Relaxed structures from a DFT study of Mn on Ga's site at the As core of the 90° Shockley partial in GaAs (F-43m)

They can include metastable forms and reference structures, such as a clean host or a free molecule. Learned potentials proposed many of the starting structures, and made any amorphous part.

The defect in the dipole's cell (As288Ga287Mn, charge -2, net moment 4 μB), relaxed in r2SCAN:
576
Lattice="19.6274 -19.6999 0.0151 21.968 19.6999 -0.0305 0 0 16.0337" pbc="T T T"
As 22.623 -13.538 0.007
Ga 18 -12.709 0.007
As 10.979 -10.246 0.013
As 17.968 -10.248 0.007
As 24.878 -10.234 0.003
Ga 20.287 -9.434 0.007
As 20.318 -6.978 0.01
As 27.202 -6.988 0.006
Ga 22.634 -6.153 0.008
Ga 29.506 -6.184 0.021
Ga 8.593 -6.113 0.013
Ga 15.7 -6.137 0.001
As 8.5 -3.656 0.014
As 15.825 -3.682 -0.002
As 22.745 -3.699 0.011
As 29.555 -3.744 0.02
Ga 3.808 -2.865 0.01
Ga 18.186 -2.869 0.006
Ga 25.061 -2.863 0.005
As 18.523 -0.426 0.006
Ga 1.107 0.416 0.017
Ga 20.846 0.417 -0.006
As 28.188 2.815 0.003
As 35.446 2.839 -0.005
As 21.147 2.866 0.004
As 14.36 3 -0.006
Ga 16.645 3.748 0.004
Ga 23.487 3.695 0.005
As 30.6 6.102 0.008
As 16.714 6.183 0.008
As 23.59 6.155 0.002
Ga 19.009 6.988 0.001
Ga 25.924 6.967 0.007
Ga 32.934 6.961 -0.012
As 12.133 9.416 -0.011
As 19.026 9.435 0.002
As 25.95 9.433 -0.002
Ga 14.428 10.216 0.028
Ga 21.323 10.262 -0.007
Ga 28.275 10.259 0.005
As 21.281 12.718 -0.013
As 28.246 12.726 -0.011
Ga 16.681 13.471 -0.013
Ga 23.583 13.542 -0.016
As 23.473 15.998 -0.027
Ga 18.841 16.801 -0.024
As 3.449 -0.414 0.075
Ga 7.907 0.4 0.057
Ga 30.606 3.605 0.083
As 14.398 12.653 0.068
Ga 31.86 -2.965 0.18
Ga 13.884 0.619 0.273
As 32.344 -0.58 0.647
Ga 11.641 0.612 1.305
As 34.673 -0.608 1.697
Ga 12.175 -6.047 1.942
As 12.237 -3.564 1.852
As 10.969 2.934 1.897
Ga 8.705 7.017 1.947
As 16.98 -16.815 2.002
Ga 19.281 -15.986 2.011
As 19.168 -13.533 2.009
As 26.047 -13.504 1.989
Ga 14.48 -12.721 2.009
Ga 21.473 -12.716 2.009
As 21.436 -10.263 2.009
As 28.307 -10.254 1.992
As 14.473 -10.243 2.005
Ga 30.617 -9.497 2.005
Ga 9.816 -9.387 2.023
Ga 16.804 -9.424 2.013
Ga 23.737 -9.435 2.01
As 30.602 -7.074 2.012
As 16.838 -6.958 2.021
As 23.759 -6.989 2.011
As 9.826 -6.893 2.013
Ga 19.174 -6.151 2.017
Ga 26.064 -6.18 2.006
As 5.024 -3.668 2.022
As 19.294 -3.693 2.026
As 26.14 -3.737 2.005
Ga 35.077 -3.013 1.993
Ga 21.631 -2.861 2.015
Ga 28.435 -2.931 2.011
Ga 14.681 -2.808 1.982
As 28.78 -0.527 1.955
As 21.919 -0.412 2.018
Ga 17.496 0.408 2.039
Ga 24.261 0.42 1.981
Ga 39.279 0.43 1.97
As 4.238 2.873 1.997
As 17.72 2.865 2.009
As 24.639 2.866 2.006
Ga 34.149 3.629 1.989
Ga 20.026 3.692 2.012
Ga 27.028 3.657 2.007
Ga 6.492 3.756 1.96
Ga 13.213 3.821 1.972
As 20.134 6.149 2.006
As 27.093 6.134 2.008
As 34.124 6.118 1.983
As 13.272 6.239 2.004
Ga 29.445 6.935 2.028
Ga 15.578 6.984 2.011
Ga 22.444 6.981 2.006
As 15.583 9.418 2.023
As 22.476 9.441 2
As 29.464 9.43 2.007
Ga 17.872 10.241 2.006
Ga 24.791 10.268 2
As 17.831 12.687 2
As 24.762 12.73 1.992
Ga 20.114 13.524 1.992
Ga 27.079 13.57 1.996
As 20.005 15.977 1.977
Ga 22.283 16.816 1.975
As 21.965 19.273 1.982
Ga 32.879 -6.263 2.109
Ga 7.343 -2.789 2.061
As 15.205 -0.398 2.064
Ga 4.649 0.425 2.063
As 31.794 2.804 2.079
As 32.82 -3.834 2.227
As 7.032 -0.335 2.202
Mn 31.022 0.441 2.508
As 11.752 -0.359 3.634
Ga 35.665 0.41 3.818
Ga 11.188 -2.747 3.913
As 38.068 -0.424 3.901
Ga 27.657 0.358 3.895
Ga 9.858 3.805 3.926
As 9.847 6.236 3.944
As 20.439 -16.824 4.013
Ga 22.729 -15.994 4.019
As 15.676 -13.541 4.008
As 22.618 -13.544 4.014
Ga 17.996 -12.719 4.012
Ga 24.909 -12.72 4.009
As 10.981 -10.254 4.022
As 17.97 -10.258 4.012
As 24.864 -10.276 4.011
Ga 27.16 -9.474 4.002
Ga 13.303 -9.382 4.003
Ga 20.288 -9.441 4.013
As 20.323 -6.984 4.015
As 27.154 -7.046 4.012
As 13.32 -6.893 3.983
Ga 29.464 -6.322 4.018
Ga 22.637 -6.154 4.014
Ga 15.677 -6.107 4.024
Ga 8.671 -5.999 4.024
As 29.435 -3.917 4.007
As 36.228 -3.763 4.008
As 22.751 -3.702 4.015
As 15.77 -3.641 4.036
As 8.697 -3.49 4.029
Ga 3.784 -2.877 4.014
Ga 18.153 -2.85 4.028
Ga 25.068 -2.876 4.007
As 3.446 -0.421 4.015
As 25.331 -0.426 3.996
Ga 1.129 0.421 3.992
As 28.18 2.799 4.02
As 14.286 2.87 3.96
As 21.156 2.869 4.016
As 35.411 2.863 3.968
As 7.574 3.001 3.989
Ga 16.584 3.679 4.007
Ga 23.495 3.698 4.007
Ga 37.742 3.696 3.968
As 16.685 6.134 4.012
As 23.601 6.162 4.008
Ga 32.94 6.95 3.996
Ga 12.139 7.021 4.006
Ga 18.986 6.957 4.008
Ga 25.936 6.983 4.005
As 12.129 9.445 4.012
As 19.014 9.41 4.005
As 25.972 9.456 4.002
Ga 14.439 10.2 4.031
Ga 21.312 10.247 4.004
Ga 28.304 10.3 4.003
As 21.273 12.703 3.995
As 28.306 12.787 3.994
Ga 16.683 13.489 4.008
Ga 23.573 13.53 3.993
As 23.457 15.985 3.981
Ga 18.842 16.825 3.967
As 18.499 -0.407 4.093
Ga 14.05 0.397 4.051
Ga 20.843 0.418 4.051
Ga 30.622 3.593 4.071
As 30.602 6.095 4.06
As 14.418 12.627 4.061
Ga 31.636 -3.011 4.259
Ga 8.07 0.612 4.289
As 31.082 -0.639 4.821
Ga 10.308 0.603 5.329
As 28.802 -0.638 5.816
As 34.776 -0.477 5.885
Ga 39.243 0.417 5.913
As 10.941 2.925 5.908
As 16.958 -16.825 6.005
Ga 19.267 -15.998 6.015
As 19.16 -13.541 6.019
As 26.044 -13.502 6.027
Ga 14.503 -12.704 6.012
Ga 21.467 -12.724 6.02
As 21.43 -10.268 6.02
As 28.309 -10.258 6.006
As 14.483 -10.234 6.003
Ga 30.611 -9.479 6.034
Ga 9.816 -9.39 6.025
Ga 16.813 -9.423 6.015
Ga 23.731 -9.443 6.014
As 30.603 -7.054 6.042
As 16.851 -6.963 6.012
As 23.751 -6.997 6.021
As 9.825 -6.898 6.027
Ga 19.185 -6.152 6.019
Ga 26.056 -6.204 6.019
Ga 12.171 -6.049 6.007
As 26.111 -3.764 6.026
As 4.998 -3.699 6.011
As 19.312 -3.698 6.018
As 12.223 -3.562 6.007
Ga 28.411 -3.04 6.006
Ga 21.651 -2.865 6.023
Ga 35.072 -2.939 5.996
Ga 7.303 -2.809 6.012
As 21.979 -0.419 6.035
Ga 24.305 0.428 6.02
As 4.234 2.878 6.011
As 17.696 2.863 6.019
As 24.635 2.875 6.016
Ga 13.232 3.716 5.974
Ga 20.017 3.684 6.015
Ga 27.008 3.674 5.995
Ga 34.23 3.678 6.018
Ga 6.498 3.758 6.019
As 20.127 6.145 6.014
As 27.087 6.146 6.013
As 34.154 6.148 5.999
As 13.258 6.164 5.994
Ga 8.709 7.006 5.966
Ga 15.558 6.956 6.016
Ga 22.441 6.972 6.01
Ga 29.428 6.97 6.034
As 15.577 9.395 6.029
As 22.472 9.432 6.007
As 29.457 9.452 6.016
Ga 17.87 10.221 6.008
Ga 24.788 10.254 6.005
As 17.839 12.666 5.999
As 24.752 12.714 5.996
Ga 20.115 13.529 5.995
Ga 27.066 13.546 5.993
As 20.005 15.987 5.975
Ga 22.285 16.826 5.982
As 21.974 19.286 5.959
Ga 32.903 -6.298 6.082
As 32.869 -3.874 6.147
Ga 14.634 -2.779 6.062
As 6.75 -0.399 6.093
Ga 4.471 0.415 6.053
Ga 17.312 0.419 6.087
As 31.915 2.807 6.125
As 14.919 -0.33 6.206
Ga 32.533 0.402 6.434
As 10.196 -0.385 7.638
Ga 10.81 -2.772 7.913
Ga 35.919 0.377 7.857
Ga 9.872 3.774 7.928
As 20.431 -16.825 8.021
Ga 22.721 -15.995 8.025
As 15.678 -13.534 8.02
As 22.624 -13.538 8.024
Ga 17.997 -12.711 8.025
Ga 24.906 -12.675 8.019
As 10.979 -10.252 8.032
As 17.968 -10.25 8.025
As 24.88 -10.233 8.02
Ga 13.311 -9.416 8.011
Ga 20.288 -9.433 8.025
Ga 27.185 -9.43 8.011
As 20.323 -6.975 8.029
As 27.204 -6.985 8.025
As 13.351 -6.941 7.99
Ga 29.513 -6.195 8.044
Ga 8.592 -6.114 8.032
Ga 15.7 -6.138 8.019
Ga 22.642 -6.15 8.029
As 36.232 -3.797 7.981
As 8.499 -3.657 8.032
As 15.827 -3.682 8.017
As 22.763 -3.692 8.032
As 29.565 -3.743 8.043
Ga 3.807 -2.864 8.026
Ga 18.189 -2.868 8.026
Ga 25.088 -2.864 8.033
As 18.531 -0.424 8.028
As 25.496 -0.423 7.97
As 38.225 -0.438 7.952
Ga 1.106 0.416 8.03
Ga 20.858 0.417 8.02
Ga 27.899 0.39 7.953
As 28.193 2.84 7.992
As 35.444 2.82 8.004
As 7.629 2.881 7.999
As 21.15 2.867 8.022
As 14.359 3.001 8.012
Ga 23.49 3.697 8.02
Ga 37.75 3.705 7.995
Ga 16.643 3.751 8.022
As 30.602 6.103 8.032
As 9.841 6.207 7.965
As 16.712 6.185 8.024
As 23.59 6.156 8.019
Ga 12.139 6.984 7.997
Ga 19.007 6.99 8.018
Ga 25.924 6.963 8.02
Ga 32.938 6.954 8.005
As 12.133 9.413 8.01
As 19.025 9.437 8.018
As 25.951 9.429 8.014
Ga 14.436 10.192 8.036
Ga 21.322 10.263 8.01
Ga 28.274 10.259 8.022
As 21.28 12.718 8.002
As 28.245 12.725 8.007
Ga 16.688 13.463 7.997
Ga 23.582 13.542 8.001
As 23.472 15.998 7.988
Ga 18.849 16.798 7.983
As 3.448 -0.414 8.091
Ga 7.907 0.4 8.074
Ga 30.598 3.612 8.073
As 14.412 12.622 8.068
Ga 31.885 -3.026 8.203
Ga 13.88 0.621 8.292
As 32.46 -0.639 8.686
Ga 11.638 0.613 9.322
As 34.735 -0.628 9.746
As 12.236 -3.566 9.869
As 10.968 2.934 9.915
As 16.982 -16.817 10.019
Ga 19.283 -15.985 10.027
As 19.17 -13.532 10.026
As 26.047 -13.503 10.007
Ga 14.468 -12.746 10.027
Ga 21.476 -12.712 10.026
As 14.465 -10.261 10.023
As 21.442 -10.257 10.026
As 28.306 -10.254 10.011
Ga 30.614 -9.497 10.026
Ga 9.816 -9.39 10.041
Ga 16.799 -9.432 10.031
Ga 23.745 -9.425 10.028
As 30.603 -7.073 10.039
As 16.839 -6.963 10.038
As 23.775 -6.975 10.03
As 9.826 -6.896 10.03
Ga 19.177 -6.151 10.034
Ga 26.083 -6.158 10.029
Ga 12.174 -6.048 9.959
As 5.021 -3.668 10.039
As 19.304 -3.691 10.042
As 26.186 -3.705 10.034
Ga 35.118 -3.046 10.007
Ga 21.645 -2.857 10.034
Ga 14.679 -2.808 9.999
As 28.818 -0.458 10.023
As 21.976 -0.411 10.022
Ga 24.344 0.416 9.99
Ga 39.276 0.428 9.974
As 4.238 2.874 10.014
As 17.72 2.868 10.026
As 24.649 2.866 10.018
Ga 34.148 3.567 10.009
Ga 20.028 3.695 10.028
Ga 27.032 3.651 10.033
Ga 6.491 3.757 9.977
Ga 13.212 3.821 9.989
As 27.095 6.128 10.021
As 34.103 6.074 10.002
As 13.272 6.239 10.022
As 20.132 6.152 10.023
Ga 8.704 7.016 9.965
Ga 15.578 6.982 10.03
Ga 22.444 6.981 10.023
As 15.584 9.415 10.042
As 22.474 9.441 10.017
As 29.463 9.428 10.025
Ga 17.872 10.24 10.023
Ga 24.79 10.265 10.017
As 17.832 12.686 10.017
As 24.76 12.729 10.009
Ga 20.115 13.523 10.008
Ga 27.077 13.571 10.013
As 20.004 15.975 9.991
Ga 22.282 16.815 9.99
As 21.963 19.273 9.993
Ga 32.901 -6.325 10.11
Ga 28.502 -2.912 10.058
Ga 7.341 -2.789 10.078
As 15.204 -0.398 10.079
Ga 4.647 0.425 10.079
Ga 17.494 0.411 10.054
As 31.714 2.781 10.123
Ga 29.443 6.935 10.05
As 32.881 -3.911 10.207
As 7.03 -0.335 10.219
Ga 31.115 0.385 10.42
As 11.75 -0.359 11.65
Ga 11.187 -2.747 11.929
As 38.093 -0.429 11.919
Ga 35.707 0.406 11.876
Ga 9.857 3.805 11.943
As 20.44 -16.823 12.029
Ga 22.731 -15.992 12.035
As 15.675 -13.545 12.026
As 22.621 -13.541 12.031
Ga 17.996 -12.719 12.029
Ga 24.912 -12.714 12.026
As 10.98 -10.263 12.038
As 17.971 -10.259 12.029
As 24.87 -10.268 12.029
Ga 27.166 -9.46 12.021
Ga 13.301 -9.388 12.019
Ga 20.29 -9.438 12.03
As 20.329 -6.982 12.032
As 27.167 -7.028 12.034
As 13.32 -6.897 11.998
Ga 29.471 -6.281 12.041
Ga 15.676 -6.108 12.038
Ga 22.645 -6.148 12.032
Ga 8.67 -5.999 12.04
As 36.238 -3.771 12.041
As 22.769 -3.695 12.032
As 15.771 -3.642 12.049
As 8.696 -3.491 12.045
Ga 3.781 -2.877 12.032
Ga 25.09 -2.867 12.04
Ga 18.155 -2.85 12.04
As 3.443 -0.421 12.031
As 25.384 -0.421 12.023
Ga 1.125 0.421 12.006
Ga 20.86 0.417 12.049
As 14.286 2.87 11.977
As 21.161 2.868 12.028
As 35.413 2.851 11.997
As 7.573 3.001 12.007
Ga 16.584 3.682 12.024
Ga 23.502 3.693 12.027
Ga 37.745 3.693 11.985
As 16.684 6.137 12.033
As 9.847 6.236 11.961
As 23.602 6.159 12.022
Ga 32.938 6.939 12.018
Ga 12.138 7.021 12.023
Ga 18.985 6.959 12.026
Ga 25.937 6.976 12.025
As 12.13 9.445 12.03
As 19.012 9.412 12.024
As 25.972 9.451 12.017
Ga 21.31 10.248 12.022
Ga 28.302 10.301 12.02
As 21.27 12.704 12.014
As 28.304 12.787 12.01
Ga 16.687 13.482 12.029
Ga 23.571 13.53 12.01
As 23.453 15.985 11.999
Ga 18.849 16.817 11.988
As 29.489 -3.869 12.056
As 18.511 -0.407 12.098
Ga 14.049 0.397 12.066
Ga 27.726 0.358 12.06
As 28.163 2.812 12.061
Ga 30.581 3.59 12.142
As 30.6 6.088 12.078
Ga 14.442 10.195 12.055
As 14.423 12.619 12.09
Ga 31.741 -3.031 12.194
Ga 8.069 0.612 12.306
As 31.329 -0.665 12.606
Ga 10.307 0.603 13.345
As 34.842 -0.473 13.937
Ga 39.25 0.418 13.94
As 10.941 2.925 13.924
As 16.959 -16.824 14.024
Ga 19.268 -15.997 14.031
As 19.162 -13.54 14.035
As 26.045 -13.501 14.044
Ga 14.501 -12.707 14.03
Ga 21.469 -12.72 14.036
As 21.434 -10.264 14.037
As 28.311 -10.255 14.023
As 14.482 -10.235 14.019
Ga 30.612 -9.47 14.048
Ga 9.816 -9.39 14.04
Ga 16.812 -9.424 14.031
Ga 23.736 -9.434 14.031
As 16.85 -6.964 14.027
As 23.761 -6.986 14.038
As 9.825 -6.897 14.041
Ga 19.184 -6.153 14.033
Ga 26.067 -6.175 14.039
Ga 12.171 -6.049 14.022
As 4.997 -3.699 14.027
As 19.309 -3.698 14.03
As 26.153 -3.734 14.049
As 12.224 -3.562 14.021
Ga 21.647 -2.866 14.033
Ga 28.444 -2.915 14.034
Ga 35.076 -2.936 14.028
Ga 7.303 -2.809 14.028
As 28.921 -0.536 13.972
As 21.97 -0.42 14.039
Ga 24.294 0.424 14.031
As 4.234 2.879 14.028
As 17.698 2.862 14.034
As 24.635 2.872 14.038
Ga 13.233 3.715 13.99
Ga 20.02 3.682 14.029
Ga 34.216 3.671 14.041
Ga 6.497 3.76 14.036
As 20.128 6.143 14.03
As 27.085 6.148 14.036
As 34.152 6.144 14.019
As 13.258 6.164 14.011
Ga 8.71 7.009 13.982
Ga 15.557 6.96 14.038
Ga 22.443 6.969 14.027
As 22.472 9.43 14.023
As 29.456 9.453 14.03
Ga 17.869 10.222 14.029
Ga 24.788 10.252 14.021
As 17.837 12.667 14.024
As 24.751 12.713 14.012
Ga 20.113 13.529 14.016
Ga 27.065 13.546 14.009
As 20.003 15.987 14.002
Ga 22.284 16.825 14.002
As 21.978 19.286 13.978
As 30.604 -7.046 14.058
Ga 32.901 -6.276 14.103
Ga 14.635 -2.779 14.076
As 6.748 -0.399 14.11
Ga 4.469 0.415 14.069
Ga 17.317 0.418 14.094
As 31.905 2.785 14.144
Ga 27.009 3.676 14.053
Ga 29.426 6.972 14.054
As 15.575 9.401 14.058
As 32.866 -3.855 14.169
As 14.923 -0.33 14.217
Ga 32.58 0.379 14.39
As 10.197 -0.384 15.654
Ga 10.811 -2.772 15.929
Ga 35.942 0.4 15.908
Ga 9.873 3.775 15.944
As 20.43 -16.825 16.039
Ga 22.72 -15.995 16.041
As 15.682 -13.526 16.038
Ga 24.905 -12.676 16.035
Ga 13.311 -9.412 16.026
Ga 27.183 -9.429 16.026
As 13.351 -6.938 16.005
As 36.221 -3.791 16.019
As 25.391 -0.423 16.021
As 38.237 -0.434 15.984
Ga 27.774 0.355 15.978
As 7.63 2.882 16.016
Ga 37.749 3.712 16.01
As 9.842 6.208 15.981
Ga 12.14 6.986 16.012
